Relaxed structures from a DFT study of the fcc Cu(111) / D022 Al3Ta(112) junction

They can include metastable forms and reference structures, such as a clean host or a free molecule. Learned potentials proposed many of the starting structures, and made any amorphous part.

The stack (Al45Cu75Ta15), relaxed in r2SCAN under constraints:
135
Lattice="7.4957 0 0 -4.1512 11.0142 0 0 0 33" pbc="T T F"
Cu 0.18 1.6 6.5
Cu 2.679 1.6 6.5
Cu 5.177 1.6 6.5
Cu -1.15 3.802 6.5
Cu 1.349 3.802 6.5
Cu 3.847 3.802 6.5
Cu 0.019 6.005 6.5
Cu 2.517 6.005 6.5
Cu 5.016 6.005 6.5
Cu -1.311 8.208 6.5
Cu 1.187 8.208 6.5
Cu 3.686 8.208 6.5
Cu -2.641 10.411 6.5
Cu -0.142 10.411 6.5
Cu 2.356 10.411 6.5
Cu 1.41 0.839 8.568
Cu 3.908 0.839 8.568
Cu 6.407 0.839 8.568
Cu 0.08 3.042 8.568
Cu 2.578 3.042 8.568
Cu 5.077 3.042 8.568
Cu -1.25 5.245 8.568
Cu 1.248 5.245 8.568
Cu 3.747 5.245 8.568
Cu -2.58 7.448 8.568
Cu -0.082 7.448 8.568
Cu 2.417 7.448 8.568
Cu -1.412 9.65 8.568
Cu 1.087 9.65 8.568
Cu 3.585 9.65 8.568
Cu 0.121 0.074 10.627
Cu 2.612 0.084 10.61
Cu 5.122 0.069 10.6
Cu 1.286 2.286 10.627
Cu 3.801 2.29 10.613
Cu 6.311 2.273 10.604
Cu -0.003 4.482 10.643
Cu 2.495 4.476 10.643
Cu 4.988 4.481 10.633
Cu -1.333 6.683 10.637
Cu 1.162 6.671 10.637
Cu 3.657 6.682 10.64
Cu -2.685 8.885 10.643
Cu -0.184 8.862 10.608
Cu 2.312 8.876 10.628
Cu 5.049 1.519 12.612
Cu 2.501 1.558 12.641
Cu -0.343 10.3 12.6
Cu 0.011 1.493 12.731
Cu -1.248 3.687 12.673
Cu 1.245 3.71 12.741
Cu 3.759 3.736 12.731
Cu -0.095 5.908 12.731
Cu 2.4 5.91 12.731
Cu 4.912 5.936 12.696
Cu -1.472 8.136 12.73
Cu 1.007 8.09 12.702
Cu 3.502 8.136 12.705
Cu -2.847 10.344 12.708
Cu 2.149 10.305 12.683
Cu 3.791 0.736 14.503
Cu -1.357 5.032 14.724
Cu 6.226 0.613 14.811
Cu 1.338 0.842 14.798
Cu 5.106 2.814 14.785
Cu 0.056 2.891 14.82
Cu 2.659 3.015 14.846
Cu 1.148 5.125 14.843
Cu 3.717 5.214 14.833
Cu 2.144 7.353 14.826
Cu 4.661 7.451 14.756
Cu 0.706 9.464 14.751
Cu 3.301 9.562 14.834
Cu -1.709 9.672 14.804
Cu -0.423 7.276 14.866
Al -2.119 6.207 16.811
Al 1.64 2.447 16.907
Al 1.63 9.989 16.921
Ta 3.665 0.663 16.997
Al 6.451 1.715 16.968
Al 4.468 3.49 16.992
Al 2.528 5.28 17.002
Al 0.746 7.127 17.006
Al -1.198 8.91 17.005
Al -3.174 10.712 16.959
Ta -0.226 4.36 17.065
Ta 3.427 7.996 17.08
Al 3.48 2.399 19.246
Ta 4.327 5.171 19.241
Al 5.43 0.576 19.257
Ta 0.703 1.478 19.267
Al -1.25 3.32 19.282
Al 1.534 4.227 19.274
Al -0.385 6.084 19.261
Al 2.385 6.986 19.299
Al -2.321 7.914 19.267
Ta 0.475 8.84 19.255
Al 3.239 9.75 19.28
Al -1.49 10.657 19.261
Al 3.286 4.117 21.548
Al 7.169 0.444 21.56
Al 2.452 1.363 21.553
Ta 5.223 2.28 21.551
Al 0.509 3.2 21.56
Al -1.43 5.038 21.556
Ta 1.345 5.95 21.56
Al 4.132 6.875 21.557
Al -0.592 7.789 21.553
Al 2.186 8.707 21.564
Ta -2.529 9.626 21.554
Al 0.247 10.545 21.552
Al 1.421 0.327 23.844
Al 4.194 1.246 23.846
Al -0.529 2.164 23.847
Ta 2.253 3.081 23.846
Al 5.035 3.999 23.844
Al 0.312 4.917 23.846
Al 3.084 5.835 23.847
Ta -1.629 6.753 23.846
Al 1.152 7.67 23.844
Al 3.925 8.588 23.846
Al -0.798 9.507 23.847
Ta 1.984 10.424 23.846
Ta 3.145 0.191 26.127
Al 5.927 1.109 26.125
Al 1.204 2.027 26.127
Al 3.977 2.945 26.128
Ta -0.737 3.863 26.127
Al 2.045 4.78 26.125
Al 4.817 5.698 26.127
Al 0.094 6.617 26.128
Ta 2.876 7.534 26.127
Al -1.838 8.452 26.125
Al 0.935 9.37 26.127
Al -3.788 10.288 26.128

The stack (Al45Cu75Ta15), relaxed in r2SCAN under constraints:
135
Lattice="7.4957 0 0 -4.1512 11.0142 0 0 0 33" pbc="T T F"
Cu 0.18 1.6 6.5
Cu 2.679 1.6 6.5
Cu 5.177 1.6 6.5
Cu -1.15 3.802 6.5
Cu 1.349 3.802 6.5
Cu 3.847 3.802 6.5
Cu 0.019 6.005 6.5
Cu 2.517 6.005 6.5
Cu 5.016 6.005 6.5
Cu -1.311 8.208 6.5
Cu 1.187 8.208 6.5
Cu 3.686 8.208 6.5
Cu -2.641 10.411 6.5
Cu -0.142 10.411 6.5
Cu 2.356 10.411 6.5
Cu 1.41 0.839 8.568
Cu 3.908 0.839 8.568
Cu 6.407 0.839 8.568
Cu 0.08 3.042 8.568
Cu 2.578 3.042 8.568
Cu 5.077 3.042 8.568
Cu -1.25 5.245 8.568
Cu 1.248 5.245 8.568
Cu 3.747 5.245 8.568
Cu -2.58 7.448 8.568
Cu -0.082 7.448 8.568
Cu 2.417 7.448 8.568
Cu -1.412 9.65 8.568
Cu 1.087 9.65 8.568
Cu 3.585 9.65 8.568
Cu 0.142 0.088 10.615
Cu 2.652 0.076 10.611
Cu 5.126 0.079 10.631
Cu 1.326 2.282 10.631
Cu 3.83 2.282 10.646
Cu 6.327 2.278 10.64
Cu -0.013 4.483 10.636
Cu 2.495 4.479 10.636
Cu 4.988 4.473 10.642
Cu -1.363 6.684 10.631
Cu 1.14 6.683 10.636
Cu 3.643 6.661 10.607
Cu -2.696 8.888 10.605
Cu -0.203 8.892 10.625
Cu 2.295 8.894 10.608
Cu 3.497 8.088 12.603
Cu -2.753 10.344 12.631
Cu 2.214 10.357 12.647
Cu 0.101 1.543 12.72
Cu 2.584 1.498 12.688
Cu 5.087 1.504 12.73
Cu -1.274 3.718 12.731
Cu 1.232 3.746 12.691
Cu 3.728 3.709 12.739
Cu 2.35 5.93 12.717
Cu 4.832 5.892 12.718
Cu -0.18 5.951 12.692
Cu -1.523 8.128 12.696
Cu 0.984 8.153 12.687
Cu -0.294 10.32 12.738
Cu 3.535 9.496 14.529
Cu 2.424 2.873 14.735
Cu 0.956 5.28 14.738
Cu 1.429 0.633 14.816
Cu 3.873 0.729 14.828
Cu 6.509 0.782 14.805
Cu 4.971 2.907 14.827
Cu 0.019 3.015 14.823
Cu 4.583 7.24 14.795
Cu -0.345 7.407 14.807
Cu 2.14 7.47 14.755
Cu 1.06 9.691 14.778
Cu -1.522 5.135 14.859
Cu 3.385 5.085 14.875
Cu -1.534 9.479 14.854
Al 1.672 4.197 16.817
Al 5.42 0.464 16.886
Al -2.095 8.003 16.944
Al 0.759 1.492 16.971
Al -1.174 3.314 16.989
Al 4.533 5.162 17.017
Al 2.571 6.925 17.033
Al 0.589 8.722 16.965
Ta 3.286 9.698 17.008
Al -1.42 10.723 16.98
Ta 3.565 2.363 17.066
Ta -0.277 6.012 17.083
Al 7.266 0.416 19.244
Ta 0.623 3.181 19.241
Al 2.535 1.328 19.282
Al 5.324 2.243 19.268
Al 3.405 4.095 19.265
Al -1.321 4.998 19.301
Al 1.464 5.922 19.28
Ta 4.261 6.856 19.268
Al -0.47 7.764 19.288
Al 2.291 8.67 19.271
Al -2.433 9.604 19.271
Ta 0.34 10.509 19.27
Ta 1.52 0.295 21.558
Al 4.301 1.215 21.562
Al -0.418 2.129 21.55
Al 2.363 3.05 21.561
Ta 5.138 3.964 21.565
Al 0.427 4.886 21.566
Al 3.2 5.8 21.561
Al -1.518 6.72 21.571
Ta 1.262 7.639 21.563
Al 4.038 8.559 21.561
Al -0.685 9.475 21.567
Al 2.093 10.393 21.558
Al 3.268 0.177 23.855
Ta 6.05 1.094 23.854
Al 1.336 2.012 23.852
Al 4.109 2.93 23.854
Al -0.614 3.848 23.855
Ta 2.167 4.766 23.854
Al 4.949 5.683 23.852
Al 0.226 6.602 23.854
Al 2.999 7.52 23.855
Ta -1.715 8.437 23.854
Al 1.067 9.355 23.852
Al -3.656 10.273 23.854
Al 5.001 0.04 26.135
Al 0.278 0.958 26.136
Ta 3.06 1.876 26.135
Al 5.841 2.793 26.133
Al 1.118 3.712 26.135
Al 3.891 4.63 26.136
Ta -0.823 5.547 26.135
Al 1.959 6.465 26.133
Al -2.764 7.383 26.135
Al 0.009 8.301 26.136
Ta 2.791 9.219 26.135
Al -1.923 10.136 26.133

The stack (Al45Cu75Ta15), relaxed in r2SCAN under constraints:
135
Lattice="7.4957 0 0 -4.1512 11.0142 0 0 0 33" pbc="T T F"
Cu 0.18 1.6 6.5
Cu 2.679 1.6 6.5
Cu 5.177 1.6 6.5
Cu -1.15 3.802 6.5
Cu 1.349 3.802 6.5
Cu 3.847 3.802 6.5
Cu 0.019 6.005 6.5
Cu 2.517 6.005 6.5
Cu 5.016 6.005 6.5
Cu -1.311 8.208 6.5
Cu 1.187 8.208 6.5
Cu 3.686 8.208 6.5
Cu -2.641 10.411 6.5
Cu -0.142 10.411 6.5
Cu 2.356 10.411 6.5
Cu 1.41 0.839 8.568
Cu 3.908 0.839 8.568
Cu 6.407 0.839 8.568
Cu 0.08 3.042 8.568
Cu 2.578 3.042 8.568
Cu 5.077 3.042 8.568
Cu -1.25 5.245 8.568
Cu 1.248 5.245 8.568
Cu 3.747 5.245 8.568
Cu -2.58 7.448 8.568
Cu -0.082 7.448 8.568
Cu 2.417 7.448 8.568
Cu -1.412 9.65 8.568
Cu 1.087 9.65 8.568
Cu 3.585 9.65 8.568
Cu 0.155 0.075 10.628
Cu 2.659 0.078 10.644
Cu 5.156 0.072 10.64
Cu 1.331 2.276 10.639
Cu 3.825 2.267 10.643
Cu 6.321 2.275 10.638
Cu -0.019 4.476 10.645
Cu 2.482 4.454 10.612
Cu 4.975 4.472 10.63
Cu -1.366 6.682 10.629
Cu 1.127 6.688 10.61
Cu 3.634 6.676 10.602
Cu -2.673 8.881 10.607
Cu -0.203 8.893 10.624
Cu 2.313 8.896 10.611
Cu 2.326 5.883 12.605
Cu 3.561 8.123 12.618
Cu 1.017 8.16 12.634
Cu 0.084 1.527 12.693
Cu 2.574 1.503 12.741
Cu 5.07 1.507 12.733
Cu -1.327 3.733 12.7
Cu 1.199 3.723 12.738
Cu 3.678 3.685 12.72
Cu -0.179 5.938 12.707
Cu 4.814 5.904 12.688
Cu -1.477 8.104 12.735
Cu -2.735 10.296 12.676
Cu -0.241 10.317 12.733
Cu 2.275 10.343 12.716
Cu 2.301 7.325 14.503
Cu 1.311 0.626 14.733
Cu -0.174 3.036 14.745
Cu 3.834 0.71 14.834
Cu 6.393 0.791 14.824
Cu 4.826 2.939 14.846
Cu 3.375 5.052 14.783
Cu -1.528 5.166 14.828
Cu 0.946 5.261 14.813
Cu 4.74 7.233 14.827
Cu -0.149 7.463 14.789
Cu 3.614 9.42 14.785
Cu -1.429 9.513 14.825
Cu 1.18 9.61 14.812
Cu 2.247 2.864 14.894
Al 0.586 1.861 16.811
Al 4.334 5.646 16.931
Al 0.188 9.117 16.899
Al 5.234 0.956 16.999
Al 3.452 2.801 17.02
Al 1.517 4.574 17.021
Al -0.468 6.364 16.965
Ta 2.225 7.344 17.002
Al -2.492 8.383 16.969
Al 3.025 10.168 16.986
Ta 2.485 0.022 17.068
Ta -1.355 3.663 17.085
Ta 7.04 0.835 19.243
Al 2.042 9.079 19.247
Al 2.328 1.746 19.269
Al 5.098 2.649 19.305
Al 0.392 3.577 19.275
Ta 3.189 4.506 19.268
Al -1.543 5.414 19.287
Al 1.222 6.32 19.268
Al 3.993 7.254 19.265
Ta -0.734 8.156 19.27
Al -2.691 9.994 19.282
Al 0.096 10.905 19.274
Al 1.286 0.702 21.562
Ta 4.063 1.615 21.567
Al -0.647 2.54 21.564
Al 2.124 3.453 21.561
Al 4.903 4.372 21.572
Ta 0.188 5.292 21.562
Al 2.964 6.212 21.559
Al -1.761 7.125 21.566
Al 1.018 8.043 21.558
Ta 3.79 8.96 21.557
Al -0.926 9.88 21.563
Al 1.851 10.795 21.552
Al 3.032 0.584 23.854
Al 5.805 1.502 23.855
Ta 1.091 2.419 23.854
Al 3.873 3.337 23.852
Al -0.85 4.255 23.854
Al 1.923 5.173 23.855
Ta 4.704 6.091 23.854
Al -0.01 7.008 23.852
Al 2.763 7.926 23.854
Al -1.96 8.845 23.855
Ta 0.822 9.762 23.854
Al -3.892 10.68 23.852
Al 4.765 0.447 26.133
Al 0.042 1.365 26.134
Al 2.815 2.283 26.136
Ta 5.596 3.201 26.134
Al 0.883 4.118 26.133
Al 3.655 5.037 26.134
Al -1.068 5.955 26.136
Ta 1.714 6.872 26.134
Al 4.496 7.79 26.133
Al -0.227 8.708 26.134
Al 2.546 9.626 26.136
Ta -2.168 10.544 26.134

The stack (Al45Cu74Ta15), relaxed in r2SCAN under constraints:
134
Lattice="7.4957 0 0 -4.1512 11.0142 0 0 0 33" pbc="T T F"
Cu 0.18 1.6 6.5
Cu 2.679 1.6 6.5
Cu 5.177 1.6 6.5
Cu -1.15 3.802 6.5
Cu 1.349 3.802 6.5
Cu 3.847 3.802 6.5
Cu 0.019 6.005 6.5
Cu 2.517 6.005 6.5
Cu 5.016 6.005 6.5
Cu -1.311 8.208 6.5
Cu 1.187 8.208 6.5
Cu 3.686 8.208 6.5
Cu -2.641 10.411 6.5
Cu -0.142 10.411 6.5
Cu 2.356 10.411 6.5
Cu 1.41 0.839 8.568
Cu 3.908 0.839 8.568
Cu 6.407 0.839 8.568
Cu 0.08 3.042 8.568
Cu 2.578 3.042 8.568
Cu 5.077 3.042 8.568
Cu -1.25 5.245 8.568
Cu 1.248 5.245 8.568
Cu 3.747 5.245 8.568
Cu -2.58 7.448 8.568
Cu -0.082 7.448 8.568
Cu 2.417 7.448 8.568
Cu -1.412 9.65 8.568
Cu 1.087 9.65 8.568
Cu 3.585 9.65 8.568
Cu 0.154 0.067 10.646
Cu 2.645 0.072 10.643
Cu 5.156 0.074 10.62
Cu 1.33 2.254 10.64
Cu 6.325 2.268 10.65
Cu -0.023 4.464 10.617
Cu 2.475 4.465 10.625
Cu 4.974 4.469 10.624
Cu -1.378 6.677 10.602
Cu 1.137 6.671 10.606
Cu 3.627 6.675 10.619
Cu -2.695 8.89 10.637
Cu -0.187 8.883 10.612
Cu 2.316 8.877 10.606
Cu 3.819 2.261 10.651
Cu -0.19 5.941 12.623
Cu 1.032 8.089 12.645
Cu 5.073 1.51 12.713
Cu -1.304 3.729 12.707
Cu 1.177 3.673 12.684
Cu 3.68 3.715 12.696
Cu 2.319 5.89 12.676
Cu 4.807 5.925 12.682
Cu -1.456 8.112 12.654
Cu 3.513 8.087 12.714
Cu -2.755 10.311 12.744
Cu -0.228 10.328 12.665
Cu 2.255 10.28 12.682
Cu 0.083 1.482 12.752
Cu 2.568 1.492 12.781
Cu 0.9 5.135 14.634
Cu 6.319 0.636 14.747
Cu -1.493 5.266 14.706
Cu 1.048 9.388 14.71
Cu -1.36 9.521 14.674
Cu -0.188 2.934 14.843
Cu 2.355 2.957 14.85
Cu 4.876 2.979 14.754
Cu 3.506 5.179 14.821
Cu 2.148 7.229 14.778
Cu -2.619 7.415 14.759
Cu 3.536 9.468 14.809
Cu 1.337 0.707 14.933
Cu 3.898 0.699 14.851
Al -0.288 7.229 16.277
Al 3.702 3.653 16.875
Al -0.998 4.449 16.939
Al 4.487 6.364 16.922
Al 2.562 8.247 16.932
Al 0.551 10.115 16.948
Al 3.35 10.944 16.868
Al 2.814 0.883 17.015
Ta 5.574 1.76 17.043
Al 0.92 2.68 16.992
Ta 1.706 5.425 17.001
Ta -2.213 9.098 17.004
Ta -1.237 6.254 19.15
Al -0.163 1.653 19.238
Ta 2.631 2.587 19.238
Al 5.406 3.499 19.229
Al 0.678 4.41 19.233
Al 3.455 5.333 19.223
Al 1.507 7.169 19.181
Al 4.278 8.057 19.214
Al -0.436 8.981 19.187
Ta 2.339 9.919 19.216
Al -2.375 10.823 19.242
Al 4.546 0.732 19.264
Al 6.302 0.613 21.518
Al 1.579 1.528 21.516
Al 4.364 2.454 21.521
Ta -0.355 3.371 21.514
Al 2.424 4.292 21.514
Al 5.205 5.213 21.492
Al 0.479 6.123 21.499
Ta 3.255 7.04 21.504
Al -1.461 7.957 21.494
Al 1.301 8.862 21.499
Al -3.409 9.785 21.516
Ta -0.633 10.704 21.516
Ta 0.549 0.493 23.8
Al 3.331 1.411 23.798
Al 6.104 2.329 23.8
Al 1.381 3.247 23.802
Ta 4.163 4.165 23.8
Al -0.551 5.082 23.798
Al 2.222 6 23.8
Al -2.501 6.918 23.802
Ta 0.281 7.836 23.8
Al 3.062 8.753 23.798
Al -1.661 9.672 23.8
Al 1.112 10.59 23.802
Al 2.273 0.357 26.082
Ta 5.055 1.275 26.081
Al 0.341 2.192 26.079
Al 3.114 3.11 26.081
Al 5.887 4.029 26.082
Ta 1.173 4.946 26.081
Al 3.955 5.864 26.079
Al -0.768 6.782 26.081
Al 2.004 7.7 26.082
Ta -2.71 8.617 26.081
Al 0.072 9.535 26.079
Al 2.845 10.453 26.081

The stack (Al45Cu74Ta15), relaxed in r2SCAN under constraints:
134
Lattice="7.4957 0 0 -4.1512 11.0142 0 0 0 33" pbc="T T F"
Cu 0.18 1.6 6.5
Cu 2.679 1.6 6.5
Cu 5.177 1.6 6.5
Cu -1.15 3.802 6.5
Cu 1.349 3.802 6.5
Cu 3.847 3.802 6.5
Cu 0.019 6.005 6.5
Cu 2.517 6.005 6.5
Cu 5.016 6.005 6.5
Cu -1.311 8.208 6.5
Cu 1.187 8.208 6.5
Cu 3.686 8.208 6.5
Cu -2.641 10.411 6.5
Cu -0.142 10.411 6.5
Cu 2.356 10.411 6.5
Cu 1.41 0.839 8.568
Cu 3.908 0.839 8.568
Cu 6.407 0.839 8.568
Cu 0.08 3.042 8.568
Cu 2.578 3.042 8.568
Cu 5.077 3.042 8.568
Cu -1.25 5.245 8.568
Cu 1.248 5.245 8.568
Cu 3.747 5.245 8.568
Cu -2.58 7.448 8.568
Cu -0.082 7.448 8.568
Cu 2.417 7.448 8.568
Cu -1.412 9.65 8.568
Cu 1.087 9.65 8.568
Cu 3.585 9.65 8.568
Cu 0.134 0.08 10.627
Cu 2.64 0.056 10.609
Cu 5.126 0.061 10.647
Cu 1.323 2.281 10.622
Cu 3.826 2.27 10.631
Cu 6.32 2.267 10.629
Cu -0.012 4.476 10.628
Cu 2.496 4.492 10.629
Cu 4.985 4.47 10.626
Cu -1.362 6.671 10.616
Cu 1.137 6.682 10.63
Cu 3.639 6.69 10.633
Cu -2.708 8.884 10.617
Cu -0.206 8.877 10.615
Cu 2.297 8.893 10.644
Cu 2.574 1.46 12.649
Cu 0.094 1.539 12.707
Cu 5.071 1.487 12.718
Cu -1.274 3.701 12.699
Cu 1.248 3.749 12.676
Cu 3.726 3.692 12.704
Cu -0.172 5.932 12.68
Cu 4.826 5.884 12.689
Cu 2.36 5.966 12.714
Cu -1.532 8.088 12.662
Cu 0.973 8.144 12.689
Cu 3.483 8.172 12.729
Cu -2.806 10.305 12.662
Cu -0.324 10.273 12.732
Cu 2.223 10.35 12.723
Cu 1.394 0.562 14.736
Cu 2.452 2.792 14.687
Cu 0.998 5.281 14.72
Cu 3.86 0.67 14.771
Cu 6.487 0.83 14.799
Cu 4.967 2.92 14.796
Cu 0.048 3.032 14.787
Cu 3.395 5.031 14.823
Cu -1.509 5.141 14.786
Cu 4.494 7.206 14.76
Cu -0.387 7.394 14.794
Cu 2.114 7.53 14.768
Cu -1.801 9.369 14.768
Cu 1.061 9.681 14.765
Al 5.474 0.244 16.825
Al 1.728 4.015 16.752
Ta 3.374 9.49 16.785
Al 0.82 1.314 16.9
Al -1.137 3.082 16.943
Al 4.59 4.932 16.943
Al 2.661 6.708 16.912
Al -2.013 7.796 16.854
Al 0.682 8.504 16.878
Al -1.359 10.537 16.856
Ta 3.62 2.168 17.006
Ta -0.23 5.795 17.025
Al 7.317 0.192 19.126
Al 2.371 8.477 19.127
Al -2.386 9.391 19.145
Al 2.585 1.113 19.193
Al 5.373 2.023 19.2
Ta 0.672 2.969 19.161
Al 3.458 3.884 19.189
Al -1.27 4.784 19.229
Al 1.527 5.724 19.186
Ta 4.318 6.643 19.172
Al -0.411 7.554 19.2
Ta 0.389 10.29 19.173
Ta 1.565 0.077 21.453
Al 4.346 0.995 21.475
Al -0.369 1.914 21.461
Al 2.41 2.835 21.471
Ta 5.186 3.748 21.479
Al 0.481 4.677 21.473
Al 3.251 5.591 21.469
Al -1.467 6.508 21.481
Ta 1.32 7.433 21.457
Al 4.088 8.347 21.455
Al -0.637 9.258 21.469
Al 2.145 10.177 21.453
Ta 6.094 0.88 23.757
Al 1.38 1.798 23.756
Al 4.153 2.716 23.757
Al -0.57 3.634 23.759
Ta 2.212 4.552 23.757
Al 4.994 5.469 23.756
Al 0.271 6.387 23.757
Al 3.043 7.306 23.759
Ta -1.671 8.223 23.757
Al 1.111 9.14 23.756
Al -3.612 10.059 23.757
Al -0.839 10.977 23.759
Al 0.322 0.744 26.04
Ta 3.104 1.662 26.038
Al 5.886 2.579 26.037
Al 1.163 3.497 26.038
Al 3.935 4.416 26.04
Ta -0.778 5.333 26.038
Al 2.003 6.251 26.037
Al 4.776 7.169 26.038
Al 0.053 8.087 26.04
Ta 2.835 9.004 26.038
Al -1.879 9.922 26.037
Al 0.894 10.84 26.038

The stack (Al45Cu73Ta15), relaxed in r2SCAN under constraints:
133
Lattice="7.4957 0 0 -4.1512 11.0142 0 0 0 33" pbc="T T F"
Cu 0.18 1.6 6.5
Cu 2.679 1.6 6.5
Cu 5.177 1.6 6.5
Cu -1.15 3.802 6.5
Cu 1.349 3.802 6.5
Cu 3.847 3.802 6.5
Cu 0.019 6.005 6.5
Cu 2.517 6.005 6.5
Cu 5.016 6.005 6.5
Cu -1.311 8.208 6.5
Cu 1.187 8.208 6.5
Cu 3.686 8.208 6.5
Cu -2.641 10.411 6.5
Cu -0.142 10.411 6.5
Cu 2.356 10.411 6.5
Cu 1.41 0.839 8.568
Cu 3.908 0.839 8.568
Cu 6.407 0.839 8.568
Cu 0.08 3.042 8.568
Cu 2.578 3.042 8.568
Cu 5.077 3.042 8.568
Cu -1.25 5.245 8.568
Cu 1.248 5.245 8.568
Cu 3.747 5.245 8.568
Cu -2.58 7.448 8.568
Cu -0.082 7.448 8.568
Cu 2.417 7.448 8.568
Cu -1.412 9.65 8.568
Cu 1.087 9.65 8.568
Cu 3.585 9.65 8.568
Cu 2.643 0.08 10.641
Cu 5.163 0.066 10.611
Cu 1.338 2.266 10.639
Cu 3.829 2.272 10.642
Cu 6.338 2.271 10.639
Cu -0.012 4.478 10.621
Cu 2.485 4.478 10.63
Cu 4.986 4.477 10.617
Cu -1.368 6.682 10.601
Cu 1.142 6.68 10.616
Cu 3.632 6.684 10.623
Cu -2.695 8.899 10.641
Cu -0.185 8.885 10.599
Cu 2.32 8.875 10.612
Cu 0.159 0.066 10.657
Cu -1.447 8.147 12.639
Cu -0.243 10.319 12.642
Cu 0.11 1.479 12.742
Cu 5.106 1.473 12.674
Cu -1.274 3.727 12.69
Cu 1.203 3.698 12.69
Cu 3.718 3.742 12.687
Cu 2.318 5.926 12.694
Cu 4.831 5.949 12.669
Cu -0.179 5.961 12.652
Cu 1.025 8.138 12.668
Cu 3.52 8.093 12.733
Cu 2.254 10.258 12.704
Cu 2.602 1.512 12.763
Cu -2.727 10.309 12.794
Cu 6.392 0.582 14.728
Cu 4.94 2.863 14.682
Cu -1.518 5.204 14.706
Cu 0.919 5.166 14.676
Cu -2.489 7.496 14.731
Cu -0.3 8.979 14.708
Cu 3.95 0.547 14.762
Cu -0.109 2.926 14.819
Cu 2.454 3.023 14.804
Cu 3.53 5.284 14.777
Cu 2.011 7.38 14.784
Cu 3.552 9.478 14.794
Cu 1.437 0.754 14.894
Al -0.07 7.145 16.389
Al 0.874 10.101 16.687
Al 3.938 3.655 16.785
Al -3.904 10.947 16.82
Al 3.066 0.886 16.948
Al 1.147 2.675 16.933
Al -0.739 4.456 16.89
Al 4.761 6.34 16.865
Al 2.878 8.187 16.9
Ta -1.928 9.127 16.851
Ta 5.82 1.773 16.979
Ta 1.963 5.421 16.978
Ta -0.968 6.262 19.088
Al 1.775 7.172 19.138
Al -2.929 8.083 19.126
Al -0.156 8.997 19.053
Ta 2.599 9.914 19.133
Al 4.792 0.71 19.164
Al 0.089 1.649 19.175
Ta 2.891 2.584 19.164
Al 5.662 3.499 19.164
Al 0.934 4.4 19.18
Al 3.725 5.341 19.163
Al -2.115 10.818 19.156
Al 6.564 0.611 21.443
Al 1.847 1.531 21.443
Al 4.63 2.453 21.446
Ta -0.09 3.371 21.447
Al 2.695 4.295 21.446
Al 5.474 5.218 21.424
Al 0.747 6.127 21.437
Ta 3.528 7.05 21.43
Al -1.184 7.971 21.406
Al 1.569 8.868 21.423
Al -3.139 9.79 21.438
Ta -0.366 10.708 21.433
Ta 0.821 0.499 23.726
Al 3.603 1.417 23.725
Al 6.376 2.335 23.726
Al 1.653 3.253 23.728
Ta 4.435 4.171 23.726
Al -0.279 5.088 23.725
Al 2.494 6.007 23.726
Al -2.229 6.925 23.728
Ta 0.553 7.842 23.726
Al 3.334 8.76 23.725
Al -1.389 9.678 23.726
Al 1.384 10.596 23.728
Al 2.545 0.363 26.009
Ta 5.327 1.281 26.007
Al 0.613 2.198 26.006
Al 3.386 3.117 26.007
Al -1.337 4.035 26.009
Ta 1.445 4.952 26.007
Al 4.227 5.87 26.006
Al -0.496 6.788 26.007
Al 2.276 7.706 26.009
Ta -2.438 8.624 26.007
Al 0.344 9.541 26.006
Al 3.117 10.459 26.007

One of the parted halves (Cu75), relaxed in r2SCAN with the first 30 atoms held:
75
Lattice="7.4957 0 0 -4.1512 11.0142 0 0 0 33" pbc="T T F"
Cu 0.18 1.6 6.5
Cu 2.679 1.6 6.5
Cu 5.177 1.6 6.5
Cu -1.15 3.802 6.5
Cu 1.349 3.802 6.5
Cu 3.847 3.802 6.5
Cu 0.019 6.005 6.5
Cu 2.517 6.005 6.5
Cu 5.016 6.005 6.5
Cu -1.311 8.208 6.5
Cu 1.187 8.208 6.5
Cu 3.686 8.208 6.5
Cu -2.641 10.411 6.5
Cu -0.142 10.411 6.5
Cu 2.356 10.411 6.5
Cu 1.41 0.839 8.568
Cu 3.908 0.839 8.568
Cu 6.407 0.839 8.568
Cu 0.08 3.042 8.568
Cu 2.578 3.042 8.568
Cu 5.077 3.042 8.568
Cu -1.25 5.245 8.568
Cu 1.248 5.245 8.568
Cu 3.747 5.245 8.568
Cu -2.58 7.448 8.568
Cu -0.082 7.448 8.568
Cu 2.417 7.448 8.568
Cu -1.412 9.65 8.568
Cu 1.087 9.65 8.568
Cu 3.585 9.65 8.568
Cu 0.138 0.083 10.627
Cu 2.637 0.083 10.627
Cu 5.135 0.083 10.627
Cu 1.307 2.286 10.627
Cu 3.805 2.286 10.627
Cu 6.304 2.286 10.627
Cu -0.023 4.488 10.627
Cu 2.475 4.488 10.627
Cu 4.974 4.489 10.627
Cu -1.353 6.691 10.627
Cu 1.145 6.691 10.627
Cu 3.644 6.691 10.627
Cu -2.683 8.894 10.626
Cu -0.184 8.894 10.627
Cu 2.314 8.895 10.627
Cu 0.035 1.53 12.687
Cu 2.534 1.53 12.687
Cu 5.033 1.53 12.687
Cu -1.294 3.733 12.687
Cu 1.204 3.732 12.687
Cu 3.703 3.733 12.686
Cu -0.126 5.935 12.686
Cu 2.373 5.935 12.686
Cu 4.871 5.936 12.687
Cu -1.457 8.137 12.686
Cu 1.042 8.138 12.686
Cu 3.541 8.138 12.686
Cu -2.786 10.341 12.686
Cu -0.287 10.341 12.686
Cu 2.211 10.341 12.687
Cu 1.27 0.772 14.731
Cu 3.769 0.773 14.731
Cu 6.267 0.773 14.732
Cu -0.06 2.976 14.732
Cu 2.439 2.975 14.731
Cu 4.937 2.976 14.731
Cu -1.39 5.178 14.732
Cu 1.109 5.179 14.731
Cu 3.607 5.178 14.731
Cu -2.72 7.381 14.732
Cu -0.222 7.381 14.731
Cu 2.277 7.381 14.731
Cu -1.551 9.584 14.731
Cu 0.947 9.584 14.731
Cu 3.446 9.584 14.731
